Relaxed structures from a DFT study of a Si vacancy near the interface of pseudomorphic Si0.75Ge0.25 on Si(001)

They can include metastable forms and reference structures, such as a clean host or a free molecule. Learned potentials proposed many of the starting structures, and made any amorphous part.

A periodic cell (Ge60Si419, charge -1, net moment 1 μB), relaxed in HSE06:
479
Lattice="12.174 12.174 0 -12.174 12.174 0 0 0 32.9198" pbc="T T T"
Si -0.612 1.854 0.691
Ge -1.833 5.475 0.715
Si 1.828 6.685 0.709
Si -6.706 7.925 0.706
Si 5.469 7.928 0.705
Ge -3.053 9.135 0.712
Ge 9.12 9.135 0.712
Ge 0.631 10.308 0.691
Si -7.902 11.563 0.716
Si 4.271 11.567 0.717
Si -4.257 12.772 0.687
Si 7.913 12.774 0.686
Si -0.607 14.028 0.696
Si -9.137 15.205 0.71
Si 3.038 15.205 0.716
Si -5.493 16.463 0.688
Si 6.676 16.463 0.692
Ge -1.83 17.646 0.714
Si 1.83 18.855 0.71
Ge 0.63 22.48 0.69
Ge 0.011 0.024 2.087
Si -1.207 3.632 2.105
Si 2.405 4.85 2.059
Si -6.07 6.111 2.059
Si 6.108 6.112 2.053
Si -2.425 7.311 2.123
Si 1.229 8.479 2.112
Si -7.315 9.736 2.09
Si 4.857 9.741 2.088
Si -3.7 10.978 2.088
Si 8.469 10.979 2.086
Ge 0.016 12.198 2.093
Si -8.513 13.387 2.079
Si 3.659 13.388 2.087
Ge -4.861 14.618 2.082
Ge 7.305 14.617 2.086
Si -1.199 15.807 2.11
Si 2.407 17.023 2.067
Si -2.421 19.483 2.118
Si 1.231 20.649 2.109
Ge 4.25 5.497 3.436
Si -4.265 6.712 3.442
Ge 4.25 17.67 3.45
Si -4.26 18.889 3.436
Si -3.014 3.03 3.478
Si 0.6 4.276 3.458
Si -0.597 7.896 3.482
Si -9.134 9.133 3.467
Si 3.041 9.138 3.467
Si -5.498 10.348 3.464
Si 6.67 10.354 3.464
Ge -1.866 11.566 3.504
Ge 10.303 11.565 3.498
Si -10.31 12.784 3.465
Si 1.866 12.783 3.478
Si -6.702 13.968 3.459
Si 5.467 13.966 3.473
Si -3.005 15.202 3.479
Si 0.606 16.452 3.471
Si -0.593 20.064 3.478
Si 3.612 7.322 4.837
Si -4.873 8.516 4.802
Si 7.298 8.52 4.793
Si -1.204 9.707 4.843
Si -9.708 10.971 4.82
Si 2.467 10.971 4.835
Si -6.08 12.173 4.835
Ge -3.634 17.056 4.849
Si -1.2 21.877 4.829
Ge 1.208 2.435 4.866
Ge -3.641 4.881 4.859
Si 0.001 6.078 4.856
Si 6.085 12.171 4.852
Si -2.452 13.417 4.9
Si 9.713 13.417 4.892
Ge 1.21 14.609 4.883
Ge -7.305 15.797 4.874
Ge 4.872 15.797 4.893
Si 0.01 18.257 4.87
Si 3.611 19.496 4.851
Si 1.824 6.68 6.215
Ge -6.693 7.888 6.218
Ge 5.483 7.877 6.206
Ge -3.038 9.078 6.232
Ge 0.621 10.361 6.238
Si -7.911 11.617 6.188
Si 4.26 11.604 6.22
Si -4.286 12.814 6.226
Si 7.886 12.814 6.232
Si 1.825 18.869 6.245
Ge -3.037 21.255 6.213
Ge 0.617 22.547 6.222
Si -0.65 1.826 6.263
Si 3.029 3.047 6.282
Si -1.789 5.461 6.26
Si -0.642 13.998 6.285
Si 3.031 15.222 6.304
Si -5.458 16.426 6.253
Si 6.714 16.425 6.279
Si -1.789 17.639 6.26
Si -0.001 0.038 7.633
Si -1.206 3.647 7.638
Si 2.421 4.88 7.611
Si -2.439 7.237 7.643
Si 1.212 8.483 7.591
Ge -7.296 9.798 7.605
Ge 4.879 9.767 7.62
Ge -3.645 10.983 7.638
Ge 8.547 10.982 7.63
Si -8.521 13.388 7.605
Si 3.658 13.393 7.636
Si -4.876 14.616 7.612
Si 7.316 14.612 7.637
Si 2.429 17.057 7.639
Si -6.096 18.212 7.62
Si 6.084 18.228 7.637
Si -2.455 19.419 7.63
Si 1.214 20.694 7.604
Si -0.002 12.198 7.656
Si -1.222 15.824 7.651
Si -3.029 3.031 9.01
Si 0.636 4.214 8.994
Si 4.269 5.391 8.974
Si -4.271 6.655 8.992
Ge -0.591 7.88 9.036
Ge 3.006 9.097 9.029
Ge -9.166 9.188 9.033
Si 6.715 10.35 9.013
Si -5.49 10.387 9.03
Si -1.793 11.565 9.043
Si 10.389 11.596 9.036
Si -10.36 12.849 8.969
Si 1.836 12.786 9.006
Si 5.482 14.032 8.992
Si -6.719 14.072 8.962
Si -3.061 15.198 9.002
Si 0.611 16.436 9.012
Si 4.262 17.631 9.003
Si -4.279 18.808 8.978
Ge -0.621 20.096 9.013
Si -3.679 4.848 10.363
Si 0.07 6.005 10.391
Ge 3.663 7.187 10.418
Ge -4.87 8.524 10.384
Ge 7.311 8.489 10.386
Si -1.206 9.739 10.422
Si 2.386 10.956 10.384
Si -9.81 11.067 10.376
Ge 6.143 12.208 10.387
Ge -6.099 12.262 10.385
Si -2.451 13.379 10.376
Si 9.821 13.422 10.404
Si 1.254 14.617 10.366
Si -7.519 15.743 10.4
Si 4.868 15.828 10.39
Si -3.75 16.991 10.364
Si 0.01 18.246 10.392
Ge 3.651 19.466 10.416
Si -1.218 21.95 10.42
Ge 1.569 2.543 10.476
Si -0.467 1.836 11.707
Ge -1.827 5.48 11.743
Si -5.607 16.385 11.711
Ge -1.886 17.659 11.729
Si 1.913 6.349 11.828
Si 5.494 7.838 11.802
Si -6.715 7.984 11.807
Si -3.034 9.156 11.785
Si 9.137 9.164 11.782
Si 0.649 10.228 11.783
Ge 4.236 11.569 11.765
Ge -8.072 11.925 11.794
Si -4.242 12.814 11.793
Si 7.991 12.832 11.786
Ge -0.575 13.926 11.751
Si 3.044 15.232 11.763
Si 6.681 16.473 11.759
Si 1.795 18.862 11.797
Si 0.607 22.56 11.773
Si 0.008 0.03 13.142
Si -2.468 7.321 13.134
Si 1.301 8.332 13.104
Si -3.651 10.976 13.148
Si 3.613 13.41 13.145
Si -4.887 14.643 13.123
Si 7.325 14.654 13.124
Si 2.443 17.048 13.147
Si -2.484 19.503 13.138
Si 1.233 20.728 13.118
Ge -1.177 3.602 13.157
Si 2.61 4.374 13.199
Si -6.1 6.132 13.152
Ge 4.883 9.69 13.181
Ge -7.362 9.908 13.155
Si 8.533 10.985 13.153
Si 0.033 12.061 13.157
Si -8.746 13.952 13.171
Ge -1.221 15.81 13.173
Si -6.095 18.191 13.159
Si -3.065 3.077 14.527
Si 0.678 4.198 14.537
Si 4.267 5.408 14.549
Si -4.271 6.716 14.521
Ge -0.6 7.915 14.498
Si 3.021 9.059 14.543
Si -5.464 10.393 14.539
Si 6.734 10.356 14.546
Si -1.818 11.542 14.51
Si 10.363 11.577 14.505
Si 1.831 12.726 14.513
Si -10.355 12.834 14.513
Ge 5.479 14.01 14.52
Ge -6.745 14.056 14.532
Si -3.1 15.246 14.528
Si 0.645 16.428 14.517
Si 4.259 17.674 14.521
Si -4.28 18.86 14.518
Ge -0.623 20.126 14.502
Si 3.011 21.327 14.54
Si -3.659 4.893 15.893
Ge 0.037 6.045 15.915
Si 3.657 7.256 15.899
Si -4.873 8.543 15.884
Si 7.313 8.515 15.893
Si -1.22 9.754 15.907
Si 2.43 10.912 15.885
Si -9.747 10.994 15.877
Si 6.079 12.149 15.917
Si -6.114 12.181 15.91
Ge -2.46 13.392 15.896
Ge 9.707 13.398 15.914
Ge 1.229 14.581 15.907
Si 4.872 15.867 15.91
Si -3.657 17.062 15.911
Ge 0.022 18.251 15.921
Si 3.657 19.501 15.889
Si -1.229 21.96 15.912
Ge 1.184 2.405 15.999
Si -7.259 15.865 15.996
Si -1.845 5.458 17.283
Si 1.865 6.689 17.309
Si -6.692 7.928 17.255
Si 5.484 7.902 17.255
Si -3.047 9.132 17.259
Si 9.129 9.133 17.267
Si 0.605 10.35 17.268
Si 4.246 11.542 17.259
Si -7.93 11.567 17.268
Si -4.305 12.779 17.291
Si 7.869 12.767 17.304
Si -0.622 14.001 17.305
Si -9.097 15.228 17.322
Si 3.077 15.229 17.288
Si -5.442 16.458 17.326
Si 6.7 16.452 17.267
Si -1.844 17.643 17.291
Si 1.868 18.891 17.294
Si 0.606 22.557 17.26
Si -0.658 1.819 17.365
Si -6.086 6.102 18.628
Si -2.436 7.305 18.626
Si 1.221 8.525 18.637
Si -7.31 9.744 18.629
Si 4.865 9.724 18.627
Si 8.509 10.944 18.648
Si -3.663 10.952 18.633
Si -0.003 12.169 18.642
Si 3.658 13.381 18.628
Si 7.29 14.617 18.639
Si 2.447 17.05 18.645
Si -2.432 19.486 18.637
Si 1.224 20.723 18.627
Si -1.246 3.661 18.68
Si 2.445 4.868 18.676
Si 6.098 6.108 18.66
Si 12.161 12.163 18.674
Si -8.513 13.387 18.656
Si -4.861 14.611 18.662
Si -1.223 15.828 18.656
Si 0.602 4.266 20.017
Si 4.272 5.486 20.021
Si -4.262 6.702 19.995
Si -0.61 7.912 19.992
Si -9.13 9.141 20
Si 3.043 9.132 20.001
Si -5.484 10.346 19.998
Si 6.684 10.337 20.003
Si -1.834 11.561 19.997
Si 10.333 11.551 20.018
Si -10.348 12.785 20.012
Si 1.828 12.786 19.994
Si -6.69 13.999 20.017
Si 5.473 13.998 20.002
Si -3.039 15.212 20.022
Si 9.105 15.217 20.023
Si 0.613 16.443 20
Si 4.27 17.659 20.003
Si -4.252 18.886 20.015
Si -0.601 20.095 19.991
Si 1.213 2.437 21.371
Si -3.666 4.877 21.369
Si -0.005 6.094 21.368
Si 3.651 7.311 21.372
Si -4.873 8.523 21.361
Si 7.303 8.527 21.378
Si -1.222 9.736 21.358
Si -9.737 10.96 21.37
Si 2.437 10.961 21.359
Si -6.082 12.171 21.369
Si 6.085 12.171 21.361
Si -2.431 13.383 21.371
Si 9.73 13.387 21.37
Si 1.219 14.612 21.358
Si -7.3 15.828 21.374
Si 4.868 15.828 21.362
Si -3.651 17.048 21.368
Si 0.003 18.269 21.358
Si 3.651 19.485 21.36
Si -1.221 21.905 21.372
Si -0.615 1.825 22.727
Si 3.041 3.047 22.728
Si -1.832 5.481 22.725
Si 1.823 6.701 22.728
Si -6.698 7.915 22.724
Si 5.476 7.915 22.733
Si -3.046 9.13 22.723
Si 9.129 9.13 22.737
Si 0.607 10.35 22.718
Si -7.911 11.568 22.729
Si 4.26 11.568 22.724
Si -4.257 12.778 22.73
Si 7.907 12.777 22.73
Si -0.604 13.999 22.724
Si 3.041 15.222 22.722
Si -5.474 16.436 22.732
Si 6.688 16.437 22.73
Si -1.822 17.656 22.723
Si 1.827 18.875 22.723
Si 0.607 22.523 22.727
Si -0.003 0.001 24.088
Si -1.222 3.654 24.086
Si 2.431 4.873 24.087
Si 6.086 6.087 24.091
Si -2.439 7.305 24.086
Si 1.214 8.527 24.086
Si -7.304 9.74 24.087
Si 4.869 9.744 24.088
Si -3.65 10.954 24.09
Si 8.521 10.957 24.094
Si 0.002 12.174 24.085
Si -8.523 13.394 24.087
Si 3.651 13.395 24.083
Si -4.867 14.607 24.088
Si 7.301 14.608 24.086
Si -1.216 15.827 24.083
Si 2.432 17.047 24.083
Si 6.081 18.263 24.088
Si -2.435 19.475 24.091
Si 1.216 20.698 24.087
Si 0.605 4.264 25.447
Si 4.258 5.479 25.447
Si -4.263 6.695 25.447
Si -0.612 7.915 25.447
Si -9.131 9.133 25.446
Si 3.041 9.135 25.446
Si -5.479 10.346 25.448
Si -1.824 11.566 25.449
Si -10.35 12.786 25.447
Si 1.826 12.785 25.446
Si -6.696 14 25.446
Si 5.475 14 25.445
Si -3.041 15.216 25.447
Si 9.128 15.216 25.447
Si 0.608 16.438 25.446
Si 4.256 17.654 25.446
Si -0.61 20.088 25.449
Si 6.694 10.348 25.451
Si 10.348 11.568 25.453
Si -4.261 18.866 25.451
Si 1.216 2.439 26.808
Si -3.657 4.867 26.807
Si -0.003 6.089 26.808
Si 3.65 7.307 26.803
Si -4.869 8.52 26.808
Si 7.305 8.52 26.808
Si -1.217 9.74 26.81
Si -9.74 10.96 26.806
Si 2.435 10.961 26.807
Si -6.089 12.173 26.807
Si 6.084 12.175 26.808
Si -2.433 13.392 26.811
Si 9.738 13.395 26.813
Si 1.217 14.612 26.807
Si -7.306 15.825 26.806
Si 4.867 15.826 26.804
Si -3.655 17.038 26.81
Si -0.002 18.261 26.81
Si 3.649 19.48 26.804
Si -1.218 21.914 26.81
Si -0.608 1.832 28.173
Si 3.044 3.046 28.168
Si -1.831 5.475 28.167
Si 1.826 6.699 28.166
Si -6.697 7.91 28.163
Si 5.477 7.91 28.163
Si -3.044 9.133 28.17
Si 9.13 9.133 28.17
Si 0.611 10.35 28.167
Si -7.916 11.567 28.17
Si 4.259 11.568 28.171
Si -4.264 12.782 28.167
Si 7.908 12.784 28.169
Si -0.606 14.004 28.171
Si 3.044 15.22 28.167
Si -5.483 16.43 28.17
Si 6.69 16.432 28.168
Si -1.829 17.647 28.169
Si 1.826 18.872 28.167
Si 0.611 22.524 28.167
Si -1.219 3.655 29.538
Si 2.436 4.874 29.526
Si 6.077 6.083 29.526
Si -2.442 7.301 29.524
Si 1.222 8.526 29.527
Si -7.303 9.735 29.52
Si 4.872 9.735 29.521
Si -3.653 10.96 29.531
Si 8.52 10.96 29.53
Si -12.169 12.177 29.527
Si 0.006 12.176 29.527
Si -8.522 13.395 29.532
Si 3.652 13.396 29.532
Si -4.876 14.604 29.532
Si 7.297 14.607 29.532
Si -1.217 15.826 29.537
Si 2.436 17.047 29.526
Si 6.077 18.257 29.526
Si -2.441 19.474 29.524
Si 1.221 20.699 29.528
Si 0.616 4.266 30.891
Si 4.255 5.48 30.898
Si -4.274 6.696 30.882
Si -0.61 7.908 30.875
Si -9.12 9.124 30.888
Si 3.055 9.126 30.888
Si -5.484 10.349 30.886
Si 6.69 10.35 30.887
Si -1.822 11.574 30.884
Si 10.351 11.574 30.884
Si -10.346 12.783 30.894
Si 1.829 12.784 30.894
Si -6.7 14.001 30.902
Si 5.473 14.003 30.902
Si -3.049 15.211 30.891
Si 9.122 15.215 30.892
Si 0.617 16.437 30.891
Si 4.254 17.653 30.898
Si -4.272 18.87 30.881
Si -0.61 20.081 30.876
Si -3.683 4.867 32.238
Si 0.018 6.099 32.245
Si -4.901 8.514 32.24
Si 7.274 8.515 32.239
Si -1.22 9.735 32.218
Si -9.698 10.959 32.239
Si 2.476 10.961 32.24
Si -3.679 17.039 32.235
Si 0.02 18.27 32.244
Si -1.221 21.909 32.217
Si 1.22 2.438 32.254
Si 3.648 7.305 32.267
Si -6.087 12.17 32.258
Si 6.085 12.172 32.257
Si -2.429 13.392 32.26
Si 9.741 13.393 32.257
Si 1.222 14.611 32.256
Si -7.318 15.828 32.263
Si 4.854 15.828 32.265
Si 3.649 19.477 32.266

A periodic cell (Ge60Si419, charge -2), relaxed in HSE06:
479
Lattice="12.174 12.174 0 -12.174 12.174 0 0 0 32.9198" pbc="T T T"
Si -0.608 1.846 0.699
Ge -1.826 5.463 0.722
Si 1.834 6.671 0.716
Si -6.698 7.914 0.716
Si 5.471 7.915 0.713
Ge -3.046 9.122 0.725
Ge 9.121 9.127 0.719
Ge 0.636 10.292 0.701
Si -7.9 11.555 0.723
Si 4.272 11.551 0.725
Si -4.256 12.763 0.694
Si 7.913 12.759 0.698
Si -0.608 14.017 0.698
Si -9.134 15.195 0.718
Si 3.04 15.194 0.716
Si -5.493 16.452 0.695
Si 6.681 16.451 0.696
Ge -1.83 17.637 0.718
Si 1.833 18.848 0.713
Ge 0.632 22.473 0.696
Ge 0.015 0.016 2.097
Si -1.199 3.621 2.117
Si 2.409 4.837 2.071
Si -6.057 6.097 2.068
Si -2.411 7.295 2.136
Si 1.238 8.46 2.124
Si -7.311 9.727 2.097
Si 4.856 9.721 2.102
Si -3.698 10.968 2.097
Si 8.466 10.962 2.105
Ge 0.018 12.186 2.096
Si -8.512 13.378 2.09
Si 3.662 13.376 2.089
Ge -4.863 14.607 2.091
Ge 7.31 14.607 2.093
Si -1.204 15.794 2.112
Si 2.409 17.012 2.066
Si -6.068 18.271 2.065
Si -2.424 19.472 2.125
Si 1.235 20.642 2.115
Ge 4.253 17.657 3.448
Si -4.262 18.872 3.448
Si -3.007 3.017 3.488
Si 0.609 4.258 3.477
Ge 4.252 5.477 3.456
Si -4.248 6.691 3.457
Si -0.578 7.868 3.5
Si 3.046 9.109 3.491
Si -5.496 10.338 3.474
Si 6.666 10.324 3.487
Ge -1.861 11.551 3.511
Ge 10.305 11.557 3.508
Si -10.306 12.773 3.48
Si 1.87 12.767 3.481
Si -6.702 13.956 3.475
Si 5.47 13.952 3.475
Si -3.007 15.191 3.489
Si 0.606 16.435 3.466
Si -0.592 20.052 3.479
Si 3.044 21.299 3.475
Si -4.866 8.499 4.803
Si 7.282 8.482 4.826
Si -1.189 9.687 4.843
Si -9.702 10.962 4.836
Si 2.472 10.954 4.84
Si 3.615 19.481 4.85
Si -1.201 21.864 4.831
Ge 1.216 2.42 4.891
Ge -3.617 4.861 4.885
Si 0.021 6.051 4.891
Si 3.612 7.288 4.875
Si -6.081 12.16 4.852
Si 6.087 12.156 4.856
Si -2.449 13.404 4.905
Si 9.719 13.409 4.907
Ge 1.215 14.594 4.881
Ge -7.305 15.779 4.901
Ge 4.875 15.785 4.891
Ge -3.641 17.042 4.866
Si 0.008 18.237 4.862
Ge -6.688 7.873 6.215
Ge -3.022 9.053 6.224
Ge 0.63 10.34 6.246
Si -7.91 11.61 6.218
Si 4.264 11.586 6.224
Si -4.279 12.799 6.236
Si 7.886 12.801 6.236
Si 1.824 18.842 6.232
Ge -3.039 21.24 6.215
Ge 0.616 22.526 6.226
Si -0.643 1.812 6.287
Si -1.759 5.425 6.303
Si 1.84 6.631 6.277
Ge 5.474 7.818 6.265
Si -0.635 13.984 6.285
Si -9.138 15.195 6.319
Si 3.035 15.206 6.302
Si -5.46 16.408 6.283
Si 6.716 16.412 6.279
Si -1.786 17.626 6.262
Si -0.004 0.013 7.643
Si -2.431 7.22 7.648
Si 1.218 8.463 7.608
Ge 4.878 9.748 7.628
Ge -7.289 9.775 7.609
Ge -3.624 10.957 7.625
Ge 8.541 10.965 7.631
Si 3.661 13.378 7.636
Si -4.865 14.597 7.63
Si 7.312 14.601 7.636
Si 2.435 17.041 7.635
Si 6.088 18.214 7.636
Si -2.455 19.407 7.629
Si 1.209 20.659 7.587
Si -1.164 3.613 7.709
Si 2.445 4.823 7.7
Si 0.006 12.183 7.658
Si -8.511 13.378 7.658
Si -1.211 15.812 7.651
Si -6.127 18.14 7.712
Si -4.265 6.636 8.991
Ge -0.592 7.866 9.045
Ge 3.014 9.077 9.042
Si -5.457 10.348 9.01
Si 6.711 10.337 9.018
Si -1.787 11.554 9.042
Si 10.378 11.575 9.039
Si -10.362 12.775 8.992
Si 1.841 12.776 9.008
Si -6.677 14.029 9.007
Si 5.482 14.019 8.993
Si -3.043 15.191 9.006
Si 9.133 15.191 9.015
Si 0.619 16.429 9.012
Si 4.268 17.613 9.001
Si -4.271 18.799 8.986
Ge -0.622 20.084 9.011
Ge 3.004 21.308 9.008
Si 0.682 4.16 9.119
Si 4.261 5.268 9.138
Si -3.681 4.836 10.367
Si 0.068 6.011 10.425
Ge 3.662 7.176 10.449
Ge -4.858 8.501 10.381
Ge 7.312 8.482 10.392
Si -1.208 9.733 10.427
Si 2.379 10.946 10.389
Si -9.777 10.988 10.364
Ge -6.073 12.184 10.377
Ge 6.116 12.19 10.389
Si -2.444 13.369 10.379
Si 9.742 13.388 10.396
Si 1.26 14.61 10.367
Si 4.872 15.816 10.39
Si -3.687 17.004 10.365
Si 0.032 18.245 10.392
Ge 3.666 19.444 10.412
Si -1.216 21.936 10.422
Ge 1.423 2.34 10.61
Si -7.395 15.593 10.621
Si -0.612 1.769 11.75
Si -5.482 16.399 11.75
Ge -1.85 17.673 11.739
Ge -1.84 5.48 11.755
Si 5.499 7.839 11.815
Si -6.707 7.981 11.802
Si -3.037 9.157 11.788
Si 9.135 9.162 11.784
Si 0.631 10.263 11.79
Ge 4.219 11.565 11.773
Ge -8.074 11.941 11.761
Si -4.238 12.815 11.789
Si 7.945 12.814 11.796
Ge -0.575 13.942 11.752
Si 3.046 15.232 11.765
Si 6.678 16.468 11.762
Si 1.809 18.865 11.797
Si 0.609 22.556 11.763
Si 1.876 6.456 11.865
Si -8.861 14.386 12.455
Si -6.098 6.134 13.147
Si -2.474 7.329 13.14
Si 1.275 8.403 13.126
Ge -7.36 9.92 13.115
Si -3.653 10.983 13.145
Si 3.608 13.414 13.15
Si 7.316 14.654 13.13
Si 2.451 17.054 13.147
Si -2.478 19.51 13.144
Si 1.238 20.735 13.112
Si -0.004 0.007 13.162
Ge -1.192 3.609 13.171
Si 2.553 4.55 13.207
Ge 4.877 9.693 13.19
Si 8.523 10.978 13.159
Si 0.023 12.089 13.163
Si -4.854 14.636 13.152
Ge -1.207 15.821 13.18
Si -6.083 18.199 13.172
Si -10.253 12.991 14.26
Ge -6.91 14.111 14.295
Si -3.079 3.089 14.535
Si 0.657 4.253 14.546
Si -4.281 6.735 14.522
Ge -0.619 7.943 14.512
Si -9.159 9.197 14.519
Si -5.485 10.428 14.521
Si -1.827 11.559 14.512
Si 10.351 11.567 14.511
Si 1.825 12.744 14.519
Ge 5.471 14.021 14.527
Si -3.076 15.251 14.537
Si 0.655 16.441 14.52
Si 4.259 17.695 14.52
Si -4.274 18.874 14.526
Ge -0.617 20.14 14.501
Si 4.257 5.464 14.558
Si 3.014 9.09 14.558
Si 6.726 10.361 14.552
Si -9.748 11.123 15.743
Si -6.171 12.283 15.793
Ge 1.214 2.401 15.914
Si -3.671 4.911 15.897
Ge 0.01 6.074 15.927
Si 3.661 7.294 15.912
Si 7.315 8.527 15.902
Si -4.888 8.577 15.87
Si -1.233 9.779 15.914
Si 2.426 10.938 15.896
Si 6.079 12.161 15.921
Ge -2.459 13.403 15.905
Ge 9.71 13.405 15.909
Ge 1.227 14.597 15.913
Si -7.268 15.851 15.919
Si 4.865 15.886 15.911
Si -3.657 17.068 15.909
Ge 0.021 18.264 15.919
Si 3.65 19.536 15.872
Si -1.228 21.968 15.917
Si -6.7 7.952 17.243
Si -7.942 11.612 17.192
Si -4.356 12.807 17.234
Si 0.641 22.615 17.192
Si -0.627 1.841 17.317
Si -1.861 5.482 17.291
Si 1.859 6.707 17.305
Si 5.485 7.927 17.267
Si 9.133 9.143 17.273
Si -3.066 9.155 17.255
Si 0.599 10.365 17.271
Si 4.245 11.561 17.266
Si 7.872 12.78 17.302
Si -0.622 14.01 17.311
Si -9.097 15.244 17.273
Si 3.074 15.246 17.291
Si -5.472 16.461 17.285
Si 6.692 16.468 17.27
Si -1.846 17.654 17.288
Si 1.87 18.916 17.284
Si -0.006 0.012 18.641
Si 2.445 4.872 18.65
Si -6.095 6.125 18.621
Si 6.094 6.109 18.642
Si -2.452 7.329 18.627
Si 1.217 8.539 18.636
Si 4.867 9.745 18.635
Si -7.326 9.789 18.583
Si -3.694 10.988 18.602
Si 8.511 10.958 18.647
Si -0.005 12.182 18.648
Si -8.517 13.408 18.617
Si 3.657 13.4 18.632
Si -4.875 14.627 18.634
Si 7.29 14.631 18.636
Si 2.443 17.073 18.641
Si -2.432 19.495 18.637
Si 1.23 20.771 18.586
Si -1.238 3.668 18.656
Si -1.226 15.841 18.654
Si 0.604 4.278 19.999
Si 4.267 5.493 20.005
Si -4.273 6.72 19.994
Si -0.618 7.928 19.988
Si 3.04 9.145 20.001
Si -9.13 9.168 19.973
Si -5.503 10.368 19.974
Si 6.687 10.354 20.007
Si -1.855 11.578 19.978
Si 10.344 11.569 19.999
Si -10.344 12.803 19.987
Si 1.826 12.798 19.997
Si -6.7 14.012 19.993
Si 5.474 14.012 20.003
Si -3.052 15.223 20.005
Si 9.114 15.229 20.009
Si 0.611 16.459 19.996
Si 4.267 17.677 19.999
Si -4.259 18.89 20.005
Si -0.591 20.123 19.967
Si -4.887 8.546 21.348
Si -1.235 9.755 21.345
Si 0.005 18.293 21.343
Si 3.647 19.51 21.344
Si 1.214 2.448 21.355
Si -3.666 4.888 21.358
Si -0.007 6.103 21.356
Si 3.649 7.317 21.362
Si 7.301 8.533 21.371
Si -9.739 10.979 21.353
Si 2.434 10.972 21.36
Si -6.09 12.188 21.353
Si 6.086 12.185 21.363
Si -2.44 13.398 21.36
Si 9.733 13.398 21.36
Si 1.217 14.627 21.355
Si -7.304 15.836 21.36
Si 4.866 15.843 21.359
Si -3.656 17.056 21.359
Si -1.219 21.921 21.358
Si -0.611 1.835 22.718
Si 3.04 3.056 22.718
Si -1.833 5.49 22.716
Si 1.82 6.709 22.72
Si -6.704 7.93 22.716
Si 5.474 7.921 22.727
Si -3.055 9.142 22.713
Si 9.132 9.139 22.725
Si 0.597 10.361 22.71
Si -7.915 11.579 22.718
Si 4.259 11.577 22.724
Si -4.265 12.787 22.72
Si 7.913 12.788 22.725
Si -0.61 14.01 22.716
Si 3.041 15.232 22.72
Si -5.479 16.442 22.723
Si 6.691 16.446 22.724
Si -1.822 17.669 22.709
Si 1.828 18.89 22.713
Si 0.61 22.535 22.715
Si -0.003 0.009 24.081
Si -1.222 3.661 24.079
Si 2.429 4.88 24.08
Si -6.094 6.1 24.079
Si 6.084 6.093 24.085
Si -2.443 7.315 24.076
Si 1.209 8.535 24.077
Si 4.867 9.749 24.084
Si -7.308 9.752 24.081
Si -3.655 10.964 24.084
Si 8.523 10.963 24.088
Si -0.003 12.184 24.079
Si -8.525 13.403 24.08
Si 3.649 13.404 24.081
Si -4.87 14.614 24.081
Si 7.303 14.616 24.082
Si -1.217 15.839 24.074
Si 2.432 17.06 24.077
Si -2.435 19.484 24.083
Si 1.215 20.709 24.081
Si -3.045 3.047 25.444
Si 0.605 4.268 25.442
Si 4.257 5.482 25.442
Si -4.264 6.7 25.442
Si -0.615 7.92 25.441
Si -9.132 9.14 25.443
Si 3.038 9.139 25.44
Si -5.481 10.352 25.445
Si 6.695 10.351 25.447
Si -1.827 11.572 25.444
Si 10.349 11.572 25.448
Si -10.35 12.791 25.443
Si 1.824 12.791 25.442
Si -6.697 14.004 25.442
Si 5.477 14.005 25.443
Si -3.042 15.222 25.439
Si 0.608 16.444 25.44
Si 4.257 17.66 25.442
Si -4.26 18.871 25.444
Si -0.609 20.093 25.444
Si 1.215 2.442 26.806
Si -3.657 4.871 26.805
Si -0.006 6.092 26.805
Si 3.647 7.31 26.799
Si -4.87 8.524 26.805
Si 7.306 8.523 26.805
Si -1.219 9.744 26.806
Si -9.74 10.964 26.805
Si 2.433 10.964 26.803
Si -6.09 12.177 26.806
Si 6.084 12.177 26.806
Si -2.434 13.397 26.807
Si 9.739 13.397 26.811
Si 1.216 14.617 26.804
Si -7.307 15.828 26.803
Si 4.868 15.831 26.803
Si -3.655 17.042 26.806
Si -0.002 18.266 26.807
Si 3.649 19.485 26.802
Si -1.217 21.917 26.808
Si -0.607 1.83 28.172
Si 3.045 3.045 28.167
Si -1.831 5.474 28.167
Si 1.825 6.699 28.164
Si -6.696 7.91 28.163
Si 5.477 7.909 28.16
Si -3.044 9.132 28.169
Si 9.13 9.132 28.169
Si 0.61 10.349 28.165
Si -7.914 11.567 28.171
Si 4.258 11.567 28.169
Si -4.264 12.783 28.167
Si 7.909 12.783 28.169
Si -0.606 14.004 28.17
Si 3.045 15.22 28.167
Si -5.482 16.43 28.168
Si 6.692 16.431 28.169
Si -1.829 17.648 28.167
Si 1.827 18.873 28.167
Si 0.612 22.524 28.168
Si -1.219 3.652 29.539
Si 2.436 4.872 29.526
Si 6.077 6.082 29.526
Si -2.44 7.299 29.526
Si 1.221 8.524 29.528
Si -7.3 9.733 29.523
Si 4.872 9.733 29.521
Si -3.652 10.958 29.532
Si 8.52 10.958 29.532
Si -12.168 12.175 29.529
Si 0.006 12.174 29.528
Si -8.522 13.394 29.534
Si 3.652 13.394 29.533
Si -4.876 14.603 29.532
Si 7.298 14.604 29.534
Si -1.218 15.826 29.538
Si 2.437 17.046 29.527
Si 6.079 18.256 29.528
Si -2.441 19.473 29.525
Si 1.223 20.698 29.531
Si 0.618 4.26 30.893
Si 4.256 5.474 30.899
Si -4.27 6.69 30.886
Si -0.608 7.902 30.879
Si -9.116 9.12 30.892
Si 3.056 9.119 30.89
Si -5.48 10.344 30.892
Si 6.691 10.344 30.89
Si -1.82 11.567 30.888
Si 10.352 11.569 30.888
Si -10.344 12.779 30.897
Si 1.83 12.777 30.897
Si -6.698 13.996 30.904
Si 5.474 13.995 30.905
Si -3.049 15.207 30.893
Si 9.124 15.206 30.897
Si 0.617 16.434 30.893
Si 4.257 17.649 30.9
Si -4.272 18.865 30.884
Si -0.609 20.077 30.879
Si -3.678 4.859 32.243
Si 0.022 6.091 32.249
Si -4.895 8.507 32.248
Si 7.273 8.508 32.245
Si -1.217 9.727 32.225
Si -9.696 10.954 32.244
Si 2.477 10.951 32.245
Si -3.681 17.033 32.239
Si 0.021 18.266 32.248
Si -1.22 21.904 32.223
Si 1.221 2.432 32.258
Si 3.651 7.297 32.27
Si -6.086 12.164 32.263
Si 6.086 12.162 32.264
Si -2.43 13.385 32.262
Si 9.742 13.384 32.267
Si 1.221 14.605 32.257
Si -7.317 15.821 32.267
Si 4.857 15.821 32.267
Si 3.654 19.471 32.272
